Relaxed structures from a DFT study of these cases:
- Sn on In's site with added H near the interface of amorphous Al2O3 on bixbyite In2O3(001)
- Sn on In's site near the interface of amorphous Al2O3 on bixbyite In2O3(001)

They can include metastable forms and reference structures, such as a clean host or a free molecule. Learned potentials proposed many of the starting structures, and made any amorphous part.

A periodic cell (Al44HIn47O138Sn, charge +1, net moment 1 μB), relaxed in r2SCAN:
231
Lattice="10.1571 0 0 0 10.1571 0 0 0 26.5713" pbc="T T T"
O 6.507 4.054 0.095
O 1.972 4.517 0.273
O 3.893 9.48 0.328
In 2.691 7.779 0.947
In 7.886 2.705 1.104
In 0.094 4.968 1.082
In 7.617 7.764 1.139
In 0.225 9.839 1.057
In 5.304 0.576 1.236
In 2.718 2.787 1.235
In 5.365 5.441 1.257
O 9.326 1.249 2.075
O 1.216 6.445 2.126
O 6.322 9.103 2.126
O 4.221 4.033 2.215
O 4.022 6.796 2.325
O 1.735 9.175 2.397
O 3.68 1.337 2.533
O 8.753 4.137 2.469
O 6.814 6.343 2.516
O 9.091 8.665 2.457
O 6.522 1.746 2.607
O 1.384 3.638 2.675
In 7.84 0.125 3.311
In 2.675 5.247 3.301
In 0.497 7.763 3.638
In 4.936 2.675 3.75
In 9.993 2.669 3.668
In 5.539 7.758 3.661
In 2.685 0.149 3.977
In 7.811 5.221 4.05
O 4.024 8.722 4.746
O 1.367 1.694 4.816
O 6.464 3.671 4.819
O 9.13 6.804 4.793
O 6.816 9.186 4.848
O 8.764 1.258 4.86
O 3.675 4.136 4.893
O 1.75 6.35 4.869
O 9.226 4.022 5.248
O 6.342 6.433 5.229
O 1.27 9.101 5.199
O 4.123 1.329 5.266
In 0.176 0.484 6.206
In 2.704 2.696 6.2
In 7.799 2.683 6.212
In 5.243 4.888 6.219
In 0.184 5.573 6.201
In 2.697 7.768 6.195
In 7.784 7.77 6.194
In 5.254 9.958 6.191
O 6.365 1.343 7.179
O 1.284 4.033 7.197
O 4.127 6.426 7.184
O 9.216 9.108 7.188
O 3.676 9.188 7.533
O 1.74 1.267 7.568
O 9.132 1.718 7.64
O 6.819 4.106 7.555
O 8.762 6.348 7.551
O 1.373 6.803 7.641
O 6.452 8.732 7.625
O 4.043 3.645 7.658
In 7.788 0.147 8.39
In 2.709 5.223 8.403
In 0.524 2.681 8.739
In 5.586 2.678 8.743
In 4.907 7.768 8.715
In 9.991 7.768 8.739
In 2.709 0.15 9.074
In 7.8 5.221 9.067
O 6.809 1.238 9.942
O 4.043 1.711 9.925
O 9.147 3.64 9.897
O 3.682 6.344 9.947
O 6.448 6.8 9.862
O 1.363 8.74 9.889
O 1.747 4.109 9.973
O 8.767 9.211 9.973
O 6.398 4.031 10.303
O 9.221 6.418 10.332
O 4.141 9.128 10.297
O 1.271 1.341 10.35
In 7.797 2.657 11.237
In 5.275 5.568 11.239
In 2.748 7.798 11.237
In 7.774 7.779 11.239
In 5.223 0.503 11.3
In 2.69 2.656 11.307
In 0.175 4.867 11.26
In 0.167 9.962 11.304
O 4.163 4.004 12.169
O 6.327 9.092 12.241
O 1.313 6.402 12.278
O 9.21 1.334 12.379
O 6.446 1.791 12.649
O 1.351 3.641 12.744
O 8.707 4.104 12.683
O 6.894 6.312 12.657
O 4.091 6.848 12.671
O 1.762 9.186 12.655
O 3.627 1.3 12.843
O 9.141 8.655 12.755
In 2.771 5.237 13.33
In 7.705 0.132 13.406
In 4.907 2.721 13.828
In 0.683 7.708 13.795
In 10.007 2.715 13.9
H 8.547 7.641 13.943
In 5.499 7.786 13.906
Sn 7.803 5.209 14.126
In 2.576 0.111 14.286
O 8.807 7.059 14.718
O 3.87 4.323 14.821
O 6.991 8.959 14.879
O 4.148 9.032 15.018
O 1.04 1.419 15.09
O 6.739 3.571 15.076
O 8.667 1.14 15.21
O 5.751 1.252 15.222
O 6.24 6.097 15.222
O 2.052 6.347 15.178
O 9.31 4.325 15.252
O 1.087 8.919 15.474
Al 7.219 1.963 15.793
Al 7.932 8.133 16.045
Al 4.74 0.135 16.119
Al 10.12 0.185 16.102
O 3.306 1.162 16.272
O 1.544 3.875 16.343
Al 6.01 4.718 16.29
Al 3.014 4.924 16.268
Al 1.881 2.098 16.737
Al 0.017 4.795 16.717
Al 1.622 7.326 16.669
O 9.102 9.084 16.948
O 4.6 4.097 17.129
O 0.013 6.54 17.099
O 7.448 4.857 17.401
O 7.012 7.566 17.382
O 0.601 1.082 17.541
O 7.26 2.058 17.546
O 2.773 6.115 17.599
O 5.569 9.872 17.584
O 1.418 8.485 18.049
O 9.738 3.93 18.279
O 2.409 2.813 18.432
Al 7.975 3.438 18.441
Al 7.572 6.292 18.44
Al 9.828 8.165 18.406
Al 4.137 3.2 18.574
Al 5.814 8.278 18.62
Al 6.474 0.808 18.727
O 4.095 7.969 18.949
Al 0.732 0.72 19.289
Al 1.061 3.608 19.349
O 4.969 1.799 19.356
Al 3.264 6.191 19.398
O 6.192 6.602 19.424
Al 2.577 8.723 19.37
O 8.895 6.949 19.453
O 6.784 9.406 19.619
O 9.707 9.557 19.621
O 6.902 3.928 19.719
O 4.242 4.566 19.664
O 2.434 0.282 19.753
O 7.688 1.465 20.003
O 0.277 2.217 20.166
O 1.82 4.939 20.188
O 2.08 7.345 20.321
Al 5.925 5.341 20.628
Al 8.205 9.852 20.681
Al 3.93 1.018 20.78
Al 6.496 2.584 20.926
O 4.279 6.266 21.224
Al 8.567 6.795 21.282
Al 3.715 4.246 21.444
O 3.102 2.492 21.496
Al 9.285 2.288 21.599
O 5.544 1.235 21.723
O 7.308 5.685 21.738
Al 1.65 6.178 21.659
O 5.455 3.951 21.793
O 7.893 8.383 21.802
O 3.734 9.504 21.754
O 9.162 0.555 22.015
O 10.045 6.123 22.018
O 7.772 2.967 22.094
Al 3.989 7.726 22.205
O 0.161 3.406 22.515
O 2.479 4.69 22.645
Al 1.838 2.868 22.819
O 1.492 0.982 22.918
O 2.4 7.365 22.87
Al 6.95 4.242 23.102
Al 2.932 0.002 23.195
Al 0.009 0.085 23.399
Al 9.961 4.964 23.426
Al 6.946 8.302 23.358
Al 5.739 1.194 23.477
O 5.221 7.758 23.49
O 0.111 8.58 23.943
O 6.913 10.035 23.974
O 4.111 0.934 24.101
O 6.173 2.744 24.149
O 8.434 4.671 24.178
O 6.13 5.41 24.159
O 7.957 7.374 24.434
O 1.683 3.163 24.593
O 0.871 5.877 24.564
Al 1.761 7.72 24.553
O 2.497 9.369 24.653
O 9.507 1.074 24.77
Al 4.839 6.37 24.894
Al 2.34 4.887 25.173
O 4.118 4.595 25.282
Al 7.488 5.793 25.28
Al 7.941 0.37 25.371
O 3.143 6.82 25.45
Al 9.452 7.782 25.393
Al 0.489 2.266 25.572
Al 5.283 3.284 25.57
Al 3.244 0.488 25.744
O 6.029 6.746 26.285
O 0.888 8.08 26.312
O 8.62 9.163 26.299
O 4.238 2.02 26.418
O 1.611 1.182 26.519
O 6.951 1.197 26.499
O 9.605 3.243 26.544
O 8.803 6.349 26.541

A periodic cell (Al44HIn47O138Sn), relaxed in r2SCAN:
231
Lattice="10.1571 0 0 0 10.1571 0 0 0 26.5713" pbc="T T T"
O 6.512 4.081 0.07
O 1.963 4.518 0.26
O 3.892 9.487 0.319
In 2.684 7.788 0.952
In 7.882 2.719 1.1
In 0.094 4.975 1.091
In 7.62 7.773 1.146
In 0.219 9.85 1.061
In 5.298 0.585 1.237
In 2.715 2.799 1.241
In 5.365 5.456 1.261
O 9.319 1.264 2.059
O 1.216 6.46 2.117
O 6.321 9.114 2.114
O 4.221 4.041 2.204
O 4.021 6.807 2.318
O 9.092 8.679 2.45
O 1.735 9.188 2.385
O 3.677 1.349 2.524
O 8.744 4.15 2.459
O 6.813 6.354 2.508
O 6.518 1.762 2.593
O 1.375 3.66 2.665
In 7.837 0.141 3.313
In 2.676 5.262 3.308
In 0.496 7.776 3.642
In 9.99 2.684 3.67
In 5.535 7.773 3.663
In 4.936 2.689 3.753
In 2.682 0.164 3.978
In 7.808 5.235 4.052
O 4.016 8.737 4.735
O 8.762 1.278 4.848
O 1.368 1.713 4.804
O 6.464 3.687 4.811
O 9.124 6.818 4.78
O 6.808 9.201 4.835
O 3.676 4.15 4.883
O 1.746 6.367 4.862
O 9.229 4.038 5.237
O 6.337 6.448 5.217
O 1.268 9.119 5.187
O 4.119 1.345 5.255
In 0.176 0.503 6.205
In 2.703 2.712 6.203
In 7.799 2.703 6.214
In 5.242 4.907 6.224
In 0.181 5.589 6.203
In 2.694 7.786 6.197
In 7.779 7.785 6.19
In 5.248 9.975 6.191
O 6.36 1.364 7.164
O 1.285 4.052 7.195
O 4.123 6.446 7.179
O 9.21 9.124 7.16
O 6.82 4.128 7.549
O 8.759 6.364 7.537
O 3.672 9.21 7.524
O 1.739 1.286 7.56
O 9.134 1.739 7.63
O 1.371 6.82 7.631
O 6.442 8.749 7.611
O 4.042 3.664 7.652
In 7.782 0.166 8.375
In 2.707 5.243 8.409
In 0.523 2.706 8.742
In 5.587 2.699 8.742
In 4.899 7.787 8.72
In 9.985 7.789 8.727
In 2.708 0.171 9.072
In 7.807 5.241 9.067
O 6.447 6.812 9.846
O 6.815 1.266 9.929
O 4.044 1.736 9.925
O 9.154 3.673 9.891
O 1.359 8.762 9.875
O 8.753 9.223 9.93
O 1.753 4.132 9.989
O 3.672 6.362 9.952
O 1.279 1.375 10.343
O 6.394 4.047 10.302
O 9.236 6.445 10.326
O 4.121 9.14 10.294
In 7.808 2.694 11.234
In 5.277 5.584 11.238
In 7.769 7.79 11.23
In 5.229 0.511 11.277
In 2.703 2.681 11.323
In 0.195 4.901 11.279
In 2.717 7.809 11.25
In 0.15 10.001 11.255
O 4.17 4.027 12.211
O 6.311 9.099 12.215
O 9.215 1.376 12.36
O 1.295 6.422 12.355
O 6.467 1.787 12.628
O 6.906 6.319 12.642
O 8.764 4.149 12.678
O 4.092 6.867 12.654
O 9.106 8.764 12.657
O 1.709 9.195 12.65
O 1.424 3.661 12.803
O 3.646 1.3 12.852
In 7.706 0.131 13.382
In 2.82 5.282 13.396
In 0.443 7.771 13.722
In 4.955 2.723 13.795
In 10.059 2.665 13.858
In 5.528 7.784 13.861
Sn 7.89 5.278 14.129
In 2.602 0.049 14.252
O 4.15 4.446 14.893
O 8.91 6.944 14.936
O 6.955 9 14.861
O 6.787 3.583 15.02
O 4.17 9.017 15.015
O 1.068 1.327 15.098
O 8.689 1.088 15.221
O 5.778 1.285 15.23
O 6.314 6.173 15.22
O 9.336 4.142 15.263
O 2.25 6.256 15.254
O 1.1 8.806 15.484
Al 7.267 1.986 15.77
H 9.689 6.572 16.028
Al 7.867 8.079 15.956
Al 4.793 0.124 16.089
Al 10.123 0.125 16.082
Al 5.877 4.706 16.11
O 3.353 1.115 16.312
O 1.677 3.764 16.296
Al 3.088 4.915 16.301
Al 1.701 7.295 16.635
Al 1.924 2 16.739
Al 0.117 4.538 16.659
O 0.099 6.325 16.879
O 9.086 9.004 16.922
O 4.608 4.077 17.186
O 7.39 4.866 17.34
O 6.975 7.605 17.367
O 0.613 1.014 17.545
O 7.288 2.049 17.54
O 5.576 9.884 17.586
O 2.747 6.063 17.671
O 1.337 8.374 18.072
O 9.752 3.882 18.256
Al 7.934 3.489 18.37
Al 7.507 6.293 18.373
O 2.385 2.771 18.471
Al 9.743 8.306 18.463
Al 4.12 3.177 18.598
Al 5.796 8.296 18.604
Al 6.482 0.812 18.718
O 4.072 7.979 18.925
Al 0.742 0.756 19.309
O 4.969 1.788 19.375
Al 1.058 3.606 19.373
Al 3.262 6.176 19.432
O 6.172 6.606 19.414
O 8.882 6.963 19.372
Al 2.543 8.697 19.353
O 6.779 9.402 19.62
O 6.904 3.924 19.705
O 4.221 4.541 19.696
O 9.685 9.623 19.662
O 2.419 0.254 19.751
O 7.669 1.448 20.032
O 0.271 2.227 20.194
O 1.791 4.944 20.206
O 2.099 7.347 20.359
Al 5.923 5.336 20.613
Al 8.161 9.885 20.716
Al 3.938 1.002 20.789
Al 6.496 2.582 20.921
O 4.284 6.268 21.222
Al 8.555 6.8 21.241
O 3.103 2.479 21.509
Al 3.725 4.229 21.466
Al 9.275 2.295 21.618
O 5.546 1.233 21.735
O 7.308 5.69 21.713
Al 1.642 6.175 21.676
O 5.463 3.95 21.795
O 7.886 8.383 21.794
O 3.728 9.511 21.762
O 9.139 0.568 22.045
O 10.028 6.132 22
O 7.765 2.98 22.093
Al 3.976 7.729 22.199
O 0.154 3.417 22.526
O 2.483 4.685 22.65
Al 1.83 2.866 22.824
O 1.48 0.982 22.911
O 2.396 7.362 22.883
Al 6.937 4.246 23.101
Al 2.923 0.009 23.199
Al 0.002 0.088 23.412
Al 9.934 4.978 23.42
Al 6.939 8.298 23.357
Al 5.733 1.195 23.488
O 5.211 7.768 23.481
O 0.1 8.58 23.938
O 6.91 10.034 23.974
O 4.104 0.938 24.103
O 6.163 2.751 24.146
O 6.117 5.425 24.14
O 8.415 4.675 24.175
O 7.949 7.37 24.429
O 0.863 5.871 24.546
O 1.687 3.154 24.593
Al 1.751 7.726 24.563
O 2.48 9.38 24.654
O 9.505 1.08 24.779
Al 4.827 6.374 24.89
Al 2.333 4.886 25.164
O 4.111 4.598 25.264
Al 7.466 5.79 25.29
Al 7.936 0.376 25.374
O 3.134 6.823 25.447
Al 9.438 7.784 25.393
Al 0.487 2.275 25.581
Al 5.276 3.292 25.57
Al 3.235 0.5 25.749
O 6.015 6.752 26.273
O 0.879 8.076 26.3
O 8.612 9.167 26.293
O 4.232 2.031 26.413
O 1.608 1.189 26.519
O 6.939 1.216 26.485
O 9.597 3.26 26.533
O 8.793 6.355 26.535

A periodic cell (Al44HIn47O138Sn), relaxed in r2SCAN:
231
Lattice="10.1571 0 0 0 10.1571 0 0 0 26.5713" pbc="T T T"
O 6.502 4.048 0.103
O 1.961 4.522 0.244
O 3.884 9.483 0.324
In 2.681 7.777 0.937
In 7.878 2.703 1.101
In 0.087 4.967 1.066
In 7.603 7.758 1.129
In 0.214 9.84 1.051
In 5.292 0.578 1.232
In 2.708 2.796 1.22
In 5.342 5.439 1.236
O 9.311 1.246 2.069
O 1.202 6.443 2.117
O 6.306 9.098 2.113
O 4.203 4.036 2.211
O 4.005 6.793 2.315
O 9.075 8.663 2.45
O 1.719 9.168 2.389
O 3.659 1.337 2.525
O 8.739 4.138 2.461
O 6.791 6.338 2.503
O 6.503 1.743 2.604
O 1.365 3.638 2.659
In 7.82 0.119 3.305
In 2.655 5.244 3.298
In 0.472 7.754 3.632
In 4.909 2.67 3.747
In 9.974 2.669 3.663
In 5.515 7.755 3.65
In 2.659 0.147 3.97
In 7.78 5.213 4.04
O 3.991 8.71 4.733
O 8.738 1.259 4.843
O 1.34 1.689 4.806
O 6.435 3.668 4.802
O 9.096 6.795 4.775
O 6.784 9.178 4.83
O 3.645 4.125 4.885
O 1.717 6.343 4.858
O 9.197 4.015 5.236
O 6.304 6.423 5.212
O 1.242 9.097 5.184
O 4.087 1.32 5.255
In 0.143 0.475 6.201
In 2.671 2.686 6.205
In 7.767 2.677 6.208
In 5.207 4.883 6.222
In 0.145 5.565 6.199
In 2.657 7.759 6.195
In 7.742 7.756 6.186
In 5.213 9.945 6.185
O 6.326 1.338 7.144
O 9.176 9.089 7.148
O 1.249 4.022 7.184
O 4.077 6.416 7.169
O 6.78 4.096 7.527
O 8.713 6.33 7.527
O 3.624 9.185 7.519
O 1.704 1.256 7.559
O 9.103 1.698 7.616
O 4.005 3.64 7.65
O 1.321 6.793 7.623
O 6.392 8.723 7.594
In 7.742 0.132 8.362
In 2.655 5.21 8.413
In 0.489 2.672 8.748
In 5.547 2.664 8.743
In 9.926 7.739 8.739
In 4.842 7.766 8.721
In 2.655 0.136 9.086
In 7.755 5.203 9.066
O 9.098 3.628 9.829
O 6.389 6.782 9.795
O 6.762 1.22 9.898
O 3.994 1.697 9.898
O 3.605 6.353 9.925
O 1.303 8.716 9.868
O 8.697 9.169 9.902
O 1.693 4.097 9.982
O 1.233 1.324 10.342
O 6.349 4.014 10.266
O 9.168 6.388 10.32
O 4.059 9.112 10.293
In 7.768 2.626 11.214
In 5.201 5.551 11.219
In 7.686 7.759 11.231
In 5.164 0.487 11.303
In 2.672 2.644 11.335
In 0.106 4.829 11.312
In 2.652 7.776 11.271
In 0.089 9.936 11.27
O 4.121 3.999 12.144
O 6.25 9.072 12.214
O 9.158 1.269 12.339
O 1.218 6.389 12.345
O 6.753 6.301 12.55
O 6.4 1.753 12.581
O 8.733 3.941 12.613
O 4.003 6.843 12.636
O 9.039 8.687 12.626
O 1.658 9.168 12.65
O 3.632 1.275 12.822
O 1.339 3.599 12.762
In 7.617 0.101 13.429
In 2.742 5.227 13.373
In 0.39 7.757 13.755
In 10.019 2.562 13.858
In 4.969 2.701 13.867
In 5.432 7.736 13.905
Sn 7.889 5.366 14.016
In 2.594 0.029 14.255
O 3.818 4.177 14.792
O 6.811 9.014 14.898
O 6.732 3.684 14.96
O 4.199 9.124 14.964
O 1.133 1.321 15.081
O 8.923 7.353 15.133
O 8.736 0.87 15.167
O 6.03 1.358 15.229
O 6.046 6.191 15.208
O 2.296 6.288 15.234
O 1.099 8.815 15.493
Al 7.585 2.195 15.741
O 9.159 3.357 15.683
H 9.455 6.79 15.847
Al 4.949 0.209 16.008
Al 0.038 0.123 16.102
Al 7.854 8.404 16.089
O 3.494 1.236 16.237
Al 6.042 4.781 16.198
O 1.614 3.78 16.31
Al 3.068 4.895 16.257
Al 2.004 2.038 16.688
Al 10.155 4.426 16.681
Al 1.611 7.168 16.659
O 0.067 6.192 16.817
O 4.662 4.143 17.105
O 9.088 9.186 17.105
O 7.478 4.899 17.371
O 7.005 7.634 17.376
O 0.74 1.024 17.541
O 7.367 2.087 17.536
O 5.636 9.911 17.558
O 2.743 6.017 17.679
O 1.345 8.332 18.067
Al 8.002 3.491 18.42
O 9.782 3.911 18.389
Al 7.596 6.348 18.375
O 2.475 2.811 18.453
Al 4.209 3.219 18.531
Al 9.786 8.365 18.535
Al 5.837 8.325 18.602
Al 6.558 0.85 18.67
O 4.118 7.965 18.91
Al 0.831 0.782 19.305
Al 2.579 8.681 19.311
O 5.046 1.833 19.363
Al 1.141 3.617 19.376
Al 3.324 6.182 19.4
O 6.255 6.637 19.432
O 8.935 7.01 19.406
O 6.835 9.447 19.605
O 2.506 0.243 19.72
O 6.935 3.947 19.715
O 4.308 4.572 19.653
O 9.783 9.661 19.741
O 7.745 1.49 20.033
O 0.374 2.228 20.223
O 1.922 4.898 20.289
O 2.139 7.338 20.34
Al 5.955 5.344 20.598
Al 8.205 9.916 20.72
Al 3.98 1.018 20.756
Al 6.511 2.597 20.905
O 4.312 6.274 21.216
Al 8.575 6.815 21.247
Al 3.716 4.251 21.423
O 3.129 2.479 21.502
Al 9.292 2.309 21.584
O 5.579 1.235 21.722
O 7.326 5.707 21.735
Al 1.683 6.183 21.672
O 5.47 3.961 21.787
O 7.909 8.402 21.797
O 3.767 9.516 21.765
O 10.061 6.138 21.989
O 9.14 0.596 22.072
O 7.782 2.996 22.09
Al 4.001 7.736 22.183
O 0.176 3.423 22.524
O 2.537 4.682 22.716
Al 1.855 2.867 22.817
O 1.499 0.984 22.915
O 2.421 7.369 22.877
Al 6.945 4.258 23.081
Al 2.947 0.015 23.186
Al 6.952 8.305 23.344
Al 0.018 0.096 23.408
Al 9.95 4.982 23.402
Al 5.749 1.201 23.472
O 5.228 7.761 23.484
O 0.116 8.584 23.941
O 6.914 10.034 23.977
O 4.123 0.939 24.106
O 6.179 2.748 24.152
O 8.433 4.685 24.17
O 6.126 5.413 24.156
O 7.959 7.381 24.428
O 0.869 5.881 24.546
Al 1.767 7.73 24.546
O 1.698 3.137 24.599
O 2.494 9.384 24.644
O 9.515 1.066 24.795
Al 4.839 6.383 24.882
Al 2.344 4.871 25.13
O 4.127 4.607 25.314
Al 7.488 5.802 25.265
Al 7.94 0.366 25.371
O 3.147 6.835 25.445
Al 9.454 7.783 25.384
Al 0.491 2.266 25.576
Al 5.285 3.286 25.566
Al 3.242 0.494 25.738
O 6.031 6.752 26.279
O 0.887 8.084 26.306
O 8.617 9.156 26.298
O 4.236 2.023 26.418
O 1.609 1.182 26.529
O 6.948 1.19 26.501
O 9.598 3.241 26.541
O 8.801 6.351 26.533

A periodic cell (Al44HIn47O138Sn, charge +1, net moment 1 μB), relaxed in r2SCAN:
231
Lattice="10.1571 0 0 0 10.1571 0 0 0 26.5713" pbc="T T T"
O 6.509 4.069 0.087
O 1.963 4.526 0.257
O 3.886 9.488 0.323
In 2.682 7.789 0.944
In 7.878 2.716 1.102
In 0.089 4.977 1.076
In 7.607 7.772 1.135
In 0.214 9.85 1.056
In 5.293 0.588 1.235
In 2.71 2.802 1.229
In 5.352 5.452 1.248
O 9.314 1.261 2.071
O 1.205 6.459 2.119
O 6.313 9.115 2.116
O 4.21 4.046 2.209
O 4.011 6.807 2.319
O 1.724 9.185 2.39
O 3.666 1.352 2.526
O 8.74 4.153 2.463
O 6.797 6.356 2.507
O 9.079 8.679 2.451
O 6.508 1.762 2.603
O 1.371 3.654 2.665
In 7.827 0.141 3.307
In 2.661 5.262 3.298
In 0.481 7.777 3.633
In 4.92 2.692 3.748
In 9.978 2.689 3.663
In 5.52 7.776 3.651
In 2.663 0.17 3.97
In 7.792 5.24 4.042
O 4.002 8.741 4.734
O 1.348 1.717 4.81
O 6.444 3.696 4.812
O 9.107 6.824 4.785
O 6.793 9.207 4.835
O 8.745 1.283 4.853
O 3.655 4.154 4.887
O 1.728 6.367 4.861
O 9.209 4.045 5.239
O 6.319 6.454 5.219
O 1.248 9.124 5.187
O 4.097 1.351 5.258
In 0.155 0.51 6.2
In 2.681 2.718 6.199
In 7.78 2.712 6.204
In 5.22 4.914 6.215
In 0.158 5.596 6.195
In 2.67 7.791 6.185
In 7.756 7.791 6.184
In 5.228 9.979 6.178
O 6.339 1.373 7.153
O 1.255 4.055 7.195
O 4.095 6.451 7.172
O 9.186 9.133 7.16
O 6.8 4.134 7.55
O 8.732 6.37 7.545
O 3.641 9.218 7.518
O 1.71 1.295 7.565
O 9.11 1.753 7.636
O 1.339 6.829 7.626
O 6.415 8.759 7.607
O 4.02 3.675 7.652
In 7.755 0.178 8.359
In 2.671 5.247 8.392
In 0.497 2.712 8.748
In 5.569 2.705 8.73
In 4.861 7.803 8.704
In 9.951 7.79 8.726
In 2.673 0.172 9.068
In 7.776 5.251 9.072
O 6.4 6.825 9.829
O 6.791 1.276 9.914
O 4.016 1.737 9.896
O 9.127 3.674 9.926
O 3.617 6.383 9.927
O 1.315 8.765 9.874
O 8.72 9.233 9.919
O 1.718 4.14 9.983
O 1.249 1.371 10.349
O 6.382 4.059 10.298
O 9.186 6.447 10.344
O 4.083 9.147 10.292
In 7.778 2.69 11.241
In 5.2 5.582 11.188
In 2.673 7.814 11.243
In 7.713 7.829 11.21
In 5.199 0.53 11.262
In 2.688 2.682 11.307
In 0.156 4.893 11.294
In 0.103 10.004 11.263
O 4.143 4.024 12.157
O 6.271 9.127 12.213
O 9.166 1.378 12.361
O 1.254 6.408 12.353
O 6.427 1.812 12.599
O 6.789 6.347 12.576
O 4.031 6.868 12.636
O 1.668 9.185 12.639
O 9.054 8.76 12.655
O 3.646 1.291 12.814
O 1.357 3.628 12.771
O 8.77 4.174 12.801
In 7.629 0.148 13.448
In 2.78 5.247 13.372
In 0.389 7.757 13.706
In 4.939 2.69 13.848
In 5.451 7.802 13.845
In 10.083 2.578 13.884
Sn 7.68 5.319 14.036
In 2.624 0.028 14.211
O 3.905 4.234 14.811
O 6.942 8.904 14.844
O 8.834 6.816 14.898
O 6.718 3.687 14.981
O 4.228 9.128 14.966
O 1.137 1.249 15.085
O 8.755 0.914 15.186
O 6.041 1.323 15.203
O 2.298 6.246 15.241
O 6.153 6.168 15.215
O 1.078 8.72 15.464
O 9.126 3.49 15.593
Al 7.572 2.175 15.741
Al 4.937 0.22 16.027
H 9.653 6.394 15.982
Al 7.867 8.035 15.962
Al 0.006 0.042 16.071
O 3.498 1.24 16.239
O 1.619 3.708 16.273
Al 6.001 4.751 16.258
Al 3.052 4.855 16.265
Al 1.654 7.179 16.636
Al 1.984 1.966 16.707
Al 0.025 4.325 16.709
O 0.079 6.127 16.785
O 9.103 8.925 16.923
O 4.626 4.113 17.14
O 7.457 4.858 17.391
O 6.975 7.545 17.364
O 0.684 0.953 17.522
O 7.345 2.073 17.519
O 5.615 9.884 17.551
O 2.696 5.975 17.676
O 1.319 8.292 18.051
O 2.424 2.769 18.449
O 9.77 3.853 18.383
Al 7.541 6.29 18.431
Al 7.977 3.438 18.462
Al 9.745 8.31 18.493
Al 4.159 3.184 18.563
Al 5.81 8.299 18.585
Al 6.519 0.827 18.672
O 4.082 7.935 18.869
Al 0.785 0.741 19.301
O 5.001 1.793 19.349
Al 2.555 8.654 19.309
Al 1.119 3.576 19.416
Al 3.274 6.146 19.413
O 8.916 6.959 19.392
O 6.204 6.632 19.455
O 6.809 9.421 19.589
O 2.459 0.214 19.709
O 6.904 3.949 19.723
O 4.263 4.542 19.669
O 9.706 9.634 19.663
O 7.701 1.488 19.996
O 0.336 2.188 20.224
O 1.872 4.896 20.267
O 2.111 7.321 20.338
Al 5.926 5.348 20.637
Al 8.172 9.897 20.71
Al 3.962 0.993 20.768
Al 6.501 2.591 20.921
O 4.287 6.261 21.22
Al 8.57 6.8 21.267
Al 3.714 4.226 21.444
O 3.111 2.465 21.491
Al 9.299 2.293 21.622
O 5.57 1.226 21.719
O 7.319 5.692 21.736
Al 1.67 6.171 21.689
O 5.46 3.948 21.798
O 7.893 8.389 21.787
O 3.747 9.508 21.756
O 9.135 0.568 22.047
O 10.051 6.126 22
O 7.781 2.981 22.088
Al 3.991 7.728 22.196
O 0.176 3.419 22.525
O 2.519 4.672 22.695
Al 1.85 2.857 22.832
O 1.484 0.977 22.909
O 2.409 7.366 22.878
Al 6.947 4.241 23.104
Al 2.931 0.006 23.189
Al 0.006 0.085 23.41
Al 9.947 4.974 23.422
Al 6.946 8.3 23.353
Al 5.738 1.193 23.477
O 5.223 7.759 23.48
O 0.108 8.577 23.938
O 6.91 10.032 23.974
O 4.107 0.943 24.094
O 6.174 2.744 24.148
O 8.428 4.671 24.179
O 6.125 5.413 24.153
O 7.957 7.37 24.425
O 0.872 5.874 24.548
O 1.691 3.142 24.604
Al 1.76 7.726 24.558
O 2.489 9.38 24.648
O 9.505 1.075 24.779
Al 4.835 6.374 24.89
Al 2.342 4.878 25.152
O 4.122 4.601 25.295
Al 7.48 5.793 25.282
Al 7.934 0.374 25.373
O 3.143 6.828 25.446
Al 9.446 7.784 25.391
Al 0.484 2.268 25.581
Al 5.284 3.287 25.569
Al 3.236 0.498 25.743
O 6.026 6.755 26.277
O 0.883 8.082 26.303
O 8.614 9.165 26.294
O 4.232 2.027 26.413
O 1.603 1.183 26.526
O 6.942 1.207 26.495
O 9.598 3.251 26.542
O 8.797 6.356 26.537
